Relaxed structures: amorphous Zr65Lu35 oxide

A learned potential made each cell by melting and quenching, and DFT then relaxed it at 0 K.

A cell of the glass, with its volume free (Lu12O64Zr23), relaxed in r2SCAN+rVV10:
99
Lattice="10.8879 0 0 0 10.8879 0 0 0 10.8879" pbc="T T T"
O 7.28 3.389 0.04
Lu 2.416 8.539 0.059
O 5.76 8.848 0.097
O 3.379 10.6 0.098
O 1.735 5.168 0.287
O 0.548 10.01 0.28
O 4.458 4.425 0.369
O 6.496 6.106 0.356
O 9.99 3.863 0.544
Lu 8.44 5.404 0.593
Zr 9.936 8.531 0.797
Zr 5.468 10.564 0.899
Lu 8.714 2.134 1.194
Lu 5.436 2.832 1.189
O 4.036 6.866 1.176
O 0.807 7.561 1.155
Lu 1.721 0.607 1.392
O 7.282 0.46 1.515
O 2.978 2.689 1.505
Zr 3.058 4.968 1.703
Zr 6.014 7.523 1.655
O 8.317 7.421 1.832
O 10.552 1.365 2.119
O 2.48 9.39 2.363
O 4.722 1.055 2.6
O 8.172 4.822 2.725
O 6.003 9.47 2.704
O 6.929 2.561 2.769
O 10.265 8.915 2.934
Zr 1.256 7.823 3.099
O 4.432 4.232 3.253
O 1.507 3.541 3.396
O 2.574 6.191 3.442
Zr 6.647 0.639 3.564
O 2.008 0.889 3.566
Zr 3.357 2.458 3.595
O 6.24 6.708 3.587
O 10.79 6.31 3.742
Zr 8.806 6.506 3.702
Zr 0.093 2.085 3.886
Zr 3.181 9.995 4.29
O 9.088 2.629 4.389
Zr 7.314 3.751 4.381
O 4.058 8.198 4.383
Zr 4.46 6.095 4.655
O 8.135 10.637 4.713
Lu 6.314 8.641 4.837
O 1.239 8.969 4.823
Lu 1.316 5.064 4.915
Zr 9.874 9.516 4.879
O 5.137 10.684 4.895
O 8.429 8.031 4.953
O 10.72 0.572 5.267
O 6.676 1.887 5.341
O 8.481 5.199 5.393
O 3.049 2.591 5.592
O 5.76 4.505 5.607
O 0.312 3.29 5.933
O 3.114 5.357 6.042
O 2.587 10.873 6.06
O 5.538 7.046 6.178
Lu 8.901 1.499 6.32
O 0.39 6.142 6.554
Zr 5.81 0.4 6.822
Zr 1.51 1.584 6.836
O 10.171 9.124 6.908
O 6.379 9.365 6.886
O 3.074 7.931 6.987
Zr 9.993 4.668 7.13
Lu 1.492 9.263 7.059
Lu 4.212 3.715 7.17
Lu 6.937 5.655 7.162
O 8.38 3.369 7.544
O 7.497 0.837 7.808
O 10.539 1.375 7.778
Zr 4.869 8.284 7.831
O 5.135 1.915 8.024
O 8.864 6.188 7.956
Lu 2.074 6.265 8.017
O 4.438 10.326 8.226
O 2.601 2.45 8.263
O 1.69 10.881 8.509
O 6.057 4.29 8.59
Zr 9.813 7.866 8.574
O 0.385 4.555 8.667
O 3.53 4.967 8.729
O 6.11 6.971 8.689
O 0.911 7.962 8.897
Zr 7.068 2.534 9.028
Zr 3.567 0.896 9.25
O 3.613 7.523 9.464
Zr 10.563 0.364 9.555
O 9.396 9.457 9.787
Zr 4.861 5.915 9.949
O 8.981 1.472 10.076
Zr 0.737 3.685 10.408
O 5.381 1.352 10.48
O 1.055 1.679 10.484
O 9.606 6.957 10.46

A cell of the glass, with its volume free (Lu12O64Zr23), relaxed in r2SCAN+rVV10:
99
Lattice="10.7507 0 0 0 10.7507 0 0 0 10.7507" pbc="T T T"
O 1.456 9.565 0.133
O 0.413 7.3 0.195
Zr 1.09 5.314 0.339
O 5.85 6.257 0.327
O 8.839 2.94 0.633
O 8.634 7.116 0.843
Zr 7.126 1.92 0.93
Lu 7.905 5.083 0.862
O 5.083 1.571 1.107
Zr 1.513 0.662 1.299
O 2.567 6.778 1.299
Zr 7.978 8.887 1.4
Lu 4.717 7.62 1.546
O 4.014 4.643 1.668
O 4.442 9.745 1.709
O 7.811 0.262 1.866
O 2.626 2.093 1.905
Zr 0.905 8.329 1.949
O 0.024 1.431 2.321
O 6.546 3.396 2.325
O 1.046 4.611 2.317
O 9.876 9.197 2.363
Zr 4.521 2.776 2.627
O 6.627 8.148 2.695
O 1.939 9.928 2.746
O 8.505 5.091 3.016
Zr 2.735 5.634 3.187
Lu 9.228 0.299 3.524
O 1.068 6.975 3.495
O 3.729 7.789 3.539
Zr 1.037 2.856 3.564
Zr 3.949 9.953 3.627
O 4.896 0.998 3.911
O 2.97 3.697 3.878
Zr 7.182 4.073 4.255
Lu 10.064 5.759 4.38
O 2.228 1.469 4.479
O 7.797 1.933 4.531
O 5.226 3.349 4.673
O 6.167 5.791 4.769
O 10.463 1.524 4.913
Lu 6.786 7.924 4.889
O 7.955 9.911 4.881
O 0.633 4.191 5.047
O 0.307 9.204 5.139
O 3.226 5.946 5.298
Lu 2.246 7.852 5.34
O 5.331 9.554 5.294
Zr 6.538 0.561 5.366
O 2.859 9.905 5.446
O 8.735 7.105 5.547
Zr 3.638 2.441 5.629
O 8.759 4.283 5.611
Zr 1.067 0.241 5.733
O 0.618 6.765 6.097
Zr 4.854 5.449 6.482
Lu 9.252 2.363 6.58
O 5.031 1.285 6.736
Zr 10.039 8.25 6.666
O 6.268 4.123 6.927
O 2.474 1.091 6.981
O 3.128 3.843 6.969
O 6.119 7.046 6.99
O 7.56 0.945 7.187
Lu 1.145 4.967 7.181
Lu 8.002 5.533 7.272
Zr 3.957 10.191 7.299
O 10.571 10.6 7.307
O 2.992 8.346 7.571
O 0.309 2.998 7.772
O 9.946 6.161 7.96
O 8.456 8.591 7.961
O 8.47 3.486 8.349
O 5.709 9.606 8.259
Lu 6.327 2.585 8.394
O 0.395 8.423 8.568
O 4.698 5.793 8.671
Lu 2.415 2.239 8.806
Zr 7.718 10.298 8.829
O 3.328 0.137 9.14
Zr 5.889 7.471 9.07
O 9.228 1.01 9.238
O 1.98 5.982 9.209
O 4.311 2.99 9.3
O 7.613 6.381 9.263
Zr 0.009 10.365 9.342
Zr 2.253 7.917 9.488
Zr 10 2.987 9.695
Zr 9.48 7.229 9.651
O 6.618 0.963 9.886
O 1.317 3.631 10.142
O 0.856 1.271 10.165
O 4.167 8.232 10.171
O 9.233 9.404 10.266
O 6.52 3.736 10.371
Zr 4.746 4.632 10.392
O 9.898 5.084 10.451
O 6.706 9.038 10.493
Lu 4.904 10.464 10.518

A cell of the glass, with its volume free (Lu12O62Zr22), relaxed in r2SCAN+rVV10:
96
Lattice="10.5813 0 0 0 10.5813 0 0 0 10.5813" pbc="T T T"
O 2.075 2.249 0.127
O 6.15 5.823 0.648
Lu 0.212 8.769 0.725
Zr 5.034 9.547 0.672
Zr 3.998 2.309 0.801
O 5.924 3.24 0.816
Zr 0.147 1.923 0.898
Zr 2.769 6.235 0.939
O 9.816 6.62 0.947
Zr 7.792 7.075 0.931
O 3.2 0.063 0.956
O 9.026 3.495 0.957
O 8.732 9.051 1.057
O 6.763 0.191 1.168
O 3.673 4.421 1.308
Zr 7.525 2.082 1.365
O 4.049 7.783 1.451
O 6.586 8.304 2.169
O 9.086 1.073 2.392
O 1.442 8.766 2.368
O 0.739 3.23 2.457
Lu 9.999 4.965 2.492
O 1.57 5.851 2.511
Lu 6.04 4.717 2.602
O 0.993 0.82 2.724
O 7.882 5.887 2.719
O 3.723 2.158 2.756
O 4.765 10.05 2.773
Zr 8.021 9.805 2.86
Zr 2.661 10.312 2.889
O 6.721 2.671 3.333
Lu 2.704 4.157 3.449
Zr 4.947 7.956 3.435
O 4.436 5.835 3.515
O 9.039 8.516 3.894
Lu 1.255 7.437 4.01
Zr 10.555 1.912 4.099
O 9.221 3.517 4.1
Lu 5.215 1.317 4.176
O 3.19 8.632 4.254
O 6.758 10.267 4.439
O 10.28 5.98 4.585
O 3.298 0.581 4.841
Lu 8.143 6.784 4.895
O 5.965 7.363 5.003
O 1.189 3.438 5.084
O 4.09 3.406 5.159
O 6.752 4.861 5.17
O 2.365 5.923 5.229
O 8.98 1.165 5.364
Zr 7.72 3.152 5.351
O 0.941 8.894 5.527
O 1.036 1.052 5.739
Lu 4.652 5.716 5.789
O 6.33 1.719 6.145
Zr 2.712 9.615 6.115
Zr 2.668 2.329 6.215
Zr 0.756 5.246 6.275
Zr 7.587 10.498 6.307
O 7.832 8.49 6.664
O 3.738 7.952 6.772
O 9.147 6.441 6.946
O 8.754 3.085 7.173
O 2.479 4.225 7.235
Lu 10.265 8.51 7.188
O 3.852 0.825 7.356
Lu 10.299 1.564 7.382
O 1.116 6.818 7.735
O 9.275 10.399 7.733
O 5.846 5.99 7.923
O 1.726 9.419 7.984
O 1.738 1.889 8.059
O 6.683 0.041 8.155
O 0.039 4.56 8.222
Zr 7.505 7.102 8.172
Zr 5.502 1.652 8.264
Zr 2.949 7.647 8.565
O 6.575 3.431 8.675
Zr 1.841 3.666 9.119
Zr 8.644 3.559 9.177
O 9.516 8.105 9.215
O 4.034 3.239 9.292
Lu 2.525 0.269 9.407
O 10.421 2.548 9.501
O 8.346 5.641 9.53
O 3.605 5.938 9.534
Zr 10.505 6.233 9.463
O 3.927 9.062 9.561
Zr 5.358 4.813 9.655
Lu 8.22 10.085 9.697
O 6.88 8.234 9.836
O 8.089 1.67 9.989
O 4.883 0.9 10.051
O 1.569 7.499 10.249
O 0.384 0.109 10.455
O 1.18 4.986 10.531

A cell of the glass, with its volume free (Lu12O62Zr22), relaxed in r2SCAN+rVV10:
96
Lattice="10.7537 0 0 0 10.7537 0 0 0 10.7537" pbc="T T T"
Zr 1.595 1.57 0.174
Lu 4.989 6.494 0.155
O 6.449 8.334 0.18
O 9.037 6.387 0.39
Lu 3.919 9.725 0.406
O 1.843 8.574 0.488
Zr 6.15 2.205 0.68
O 3.398 5.282 0.758
O 1.302 3.486 0.88
Zr 10.398 5.027 0.993
O 9.443 9.147 0.951
O 10.492 0.875 1.109
O 6.718 5.939 1.268
Zr 7.964 7.846 1.446
O 7.512 0.81 1.461
O 4.101 7.787 1.645
O 2.326 0.362 1.686
O 4.427 2.194 1.774
Zr 2.13 6.852 1.755
Lu 0.562 9.727 1.984
O 7.095 3.267 2.258
Lu 3.417 3.96 2.449
O 4.754 10.185 2.445
Lu 9.109 2.22 2.45
O 0.311 6.341 2.586
O 9.525 4.345 2.752
O 7.438 9.136 3.004
Zr 6.855 5.073 3.143
O 2.081 8.448 3.144
Zr 6.629 0.163 3.206
O 8.263 6.766 3.292
Zr 3.58 0.91 3.409
O 3.033 5.885 3.395
Zr 4.238 8.359 3.578
O 2.53 2.57 3.845
O 5.081 4.27 3.841
O 10.617 1.986 4.036
O 5.63 6.845 4.033
O 10.634 9.697 3.987
O 8.003 1.3 4.108
O 5.301 1.391 4.34
Zr 9.795 5.82 4.311
O 2.976 10.176 4.752
O 5.502 9.494 4.886
O 7.77 4.672 4.974
Lu 7.289 8.198 4.96
Zr 1.303 8.764 5.104
Zr 4.14 5.61 5.218
Zr 1.096 2.906 5.275
O 0.565 6.926 5.327
Lu 9.639 0.509 5.38
O 3.45 7.674 5.452
Lu 6.581 2.781 5.562
O 10.585 4.426 5.641
O 2.514 4.535 5.891
O 8.735 6.884 5.978
O 8.169 9.79 6.225
O 5.538 4.725 6.391
Zr 4.137 9.483 6.495
O 0.153 9.809 6.526
O 0.503 1.654 6.722
O 8.433 1.902 6.665
O 6.083 7.608 6.82
Zr 1.063 5.628 7.016
Zr 7.203 5.77 6.971
O 3.17 0.582 7.092
O 5.708 1.928 7.396
O 2.331 8.934 7.451
Lu 9.435 8.415 7.633
Lu 7.291 0.45 7.764
Zr 1.293 0.089 7.931
O 5.395 10.006 7.991
O 8.108 4.382 8.104
O 0.291 7.11 8.126
Lu 9.616 2.836 8.34
O 0.622 4.187 8.337
O 2.63 6.113 8.335
O 8.083 6.976 8.595
Zr 4.282 1.301 8.65
Zr 6.324 8.212 8.838
O 8.048 9.534 9.001
O 5.962 6.098 9.068
Zr 1.852 7.862 9.237
O 0.084 9.525 9.16
O 0.252 1.317 9.372
O 8.316 1.374 9.434
O 3.036 2.584 9.607
O 4.076 8.126 9.624
O 2.608 0.052 9.668
Lu 2.263 4.549 9.749
Zr 7.734 5.181 9.976
Zr 9.425 10.657 10.244
O 5.254 0.665 10.311
O 6.234 3.792 10.34
O 9.263 3.823 10.545
O 1.112 6.165 10.733

A cell of the glass, with its volume free (Lu12O64Zr23), relaxed in r2SCAN+rVV10:
99
Lattice="11.0294 0 0 0 11.0294 0 0 0 11.0294" pbc="T T T"
Lu 1.298 2.002 0.173
O 5.643 3.672 0.259
O 7.724 10.066 0.263
Lu 9.535 0.418 0.413
O 5.796 0.671 0.355
Zr 10.033 4.408 0.52
Lu 6.907 5.305 0.512
O 3.121 1.259 0.744
O 3.67 6.488 0.692
O 2.156 9.574 1.068
Lu 8.948 8.275 1.188
O 0.898 3.804 1.266
O 10.337 6.482 1.398
O 7.038 7.189 1.368
Lu 4.683 2.329 1.491
O 4.886 9.35 1.595
O 0.325 0.633 1.664
O 8.483 4.207 1.657
Zr 3.397 8.004 1.898
Zr 6.514 10.647 2.105
O 8.375 0.568 2.478
O 7.757 9.083 2.842
O 10.322 8.979 2.924
Zr 1.057 10.237 2.86
O 3.593 3.546 2.956
O 5.316 1.142 3.11
Zr 1.616 3.889 3.085
O 6.351 5.255 3.26
Zr 10.979 6.876 3.311
Zr 6.572 7.3 3.344
O 1.802 8.206 3.303
O 10.608 4.752 3.602
O 1.906 5.806 3.6
O 4.443 7.424 3.555
Lu 8.317 4.495 3.784
O 8.652 6.732 3.809
O 2.479 0.145 3.996
Zr 8.977 10.485 4.066
O 6.193 10.176 4.248
O 0.963 2.709 4.536
O 10.937 10.95 4.527
Lu 5.028 3.804 4.556
Zr 4.395 0.329 4.812
O 7.025 3.028 4.917
Zr 3.019 6.792 5.007
O 10.871 6.823 5.397
O 4.546 5.602 5.62
O 6.593 7.414 5.582
O 8.54 9.142 5.568
Zr 1.218 1.045 5.723
O 4.057 2.208 5.688
O 8.508 0.614 5.826
Lu 11.013 4.398 5.77
O 8.878 4.98 5.884
Zr 8.799 7.113 5.935
O 4.412 9.423 5.953
Zr 6.388 9.502 6.188
O 5.827 0.545 6.423
O 1.847 5.381 6.376
O 2.258 8.004 6.387
O 2.777 0.086 6.635
Zr 7.315 2.036 6.62
O 0.956 2.788 7.088
O 11.001 0.483 7.233
Zr 5.741 6.167 7.28
Lu 9.424 10.082 7.444
O 6.646 4.2 7.488
Zr 0.703 7.074 7.453
O 9.929 7.995 7.469
O 9.014 2.85 7.651
O 7.739 6.594 7.68
O 10.636 5.27 7.827
Zr 3.203 9.311 7.802
Lu 4.135 1.175 7.902
O 4.644 7.724 7.959
O 7.365 9.7 7.987
Zr 8.646 4.854 8.118
Zr 2.088 4.238 8.205
O 4.028 5.121 8.199
O 1.132 8.88 8.4
O 6.293 1.79 8.619
Zr 10.584 1.948 8.628
O 5.01 10.417 8.914
O 3.409 2.817 8.992
O 8.868 0.518 9.132
O 1.878 6.173 9.052
Lu 5.37 3.704 9.227
O 2.62 10.946 9.226
Zr 6.91 10.984 9.541
O 0.779 3.398 9.572
O 5.821 5.906 9.667
Zr 3.824 6.678 9.707
O 3.186 8.588 9.942
O 0.292 0.545 9.99
O 8.671 5.1 10.147
Zr 1.139 9.711 10.201
O 9.848 2.495 10.863
Lu 3.992 10.522 10.919
O 10.37 9.351 10.993

A cell of the glass, with its volume free (Lu12O62Zr22), relaxed in r2SCAN+rVV10:
96
Lattice="10.7097 0 0 0 10.7097 0 0 0 10.7097" pbc="T T T"
O 5.093 4.189 0.043
O 10.33 0.071 0.113
Zr 10.214 4.147 0.238
Zr 4.752 6.242 0.261
O 7.615 0.159 0.423
O 8.448 5.456 0.398
O 4.834 0.173 0.452
O 8.272 3.144 0.923
O 7.497 8.168 0.9
O 4.267 8.321 0.942
O 0.641 2.684 0.954
Zr 9.127 9.52 1.144
Lu 1.299 6.924 1.236
Zr 0.98 0.685 1.475
O 3.136 5.714 1.536
O 6.063 6.226 1.797
Zr 7.642 1.471 1.936
O 3.633 2.329 1.925
O 0.127 5.128 2.023
Zr 7.569 4.77 2.271
Zr 4.519 9.976 2.339
Lu 1.975 3.806 2.421
O 10.69 9.633 2.495
O 2.584 10.325 2.456
O 6.388 3.094 2.584
O 9.381 1.282 2.827
O 6.052 0.613 2.926
O 8.725 6.529 2.907
O 7.995 9.627 2.9
Zr 7.115 7.756 2.99
O 1.229 1.91 3.322
O 1.453 6.774 3.544
O 5.243 8.448 3.52
Lu 4.356 6.116 3.611
Zr 4.871 2.327 3.661
O 8.771 3.983 3.785
O 3.595 4.002 3.938
O 6.428 5.623 4.041
Zr 10.305 5.857 3.982
O 4.282 0.439 4.445
Zr 10.155 2.449 4.358
Lu 9.562 9.698 4.412
O 0.737 4.132 4.545
Lu 2.111 0.384 4.601
O 7.71 8.396 5.037
O 10.306 7.704 5.127
Lu 6.304 10.138 5.113
O 0.038 0.663 5.304
O 8.169 0.435 5.396
O 5.722 2.887 5.409
O 3.491 6.215 5.52
Lu 1.757 7.47 5.62
Lu 7.298 4.517 5.666
O 2.474 9.387 5.742
Lu 2.577 4.277 5.863
O 9.247 5.573 5.866
O 9.445 2.887 6.32
O 5.063 8.717 6.389
O 2.811 1.416 6.473
O 6.842 6.401 6.737
Zr 8.688 7.555 6.681
O 5.731 0.493 7.012
Zr 9.324 0.835 7.047
O 1.245 5.872 7.063
Zr 3.843 10.225 7.089
O 9.734 9.332 7.205
Zr 5.302 2.509 7.4
O 3.903 3.947 7.517
Zr 10.192 4.604 7.458
O 1.216 3.478 7.609
O 6.877 3.707 7.649
Zr 5.572 7.413 7.873
O 0.234 0.865 8.306
O 9.317 6.394 8.325
Zr 1.989 1.76 8.437
O 7.371 8.392 8.426
O 2.318 9.809 8.381
O 8.058 0.587 8.488
O 4 1.191 8.722
Lu 2.447 5.111 8.825
O 4.931 9.319 8.891
O 9.398 3.76 9.113
O 3.886 6.718 9.101
Lu 0.268 9.524 9.115
Zr 6.439 0.054 9.389
O 6.081 2.076 9.612
O 6.38 6.183 9.573
Lu 7.172 3.991 9.727
O 2.621 3.204 9.852
Zr 8.202 7.149 9.941
O 0.863 5.5 10.231
Zr 3.333 9.591 10.217
O 9.875 8.158 10.529
O 2.276 0.697 10.572
O 1.698 8.553 10.622
Zr 4.183 2.268 10.682
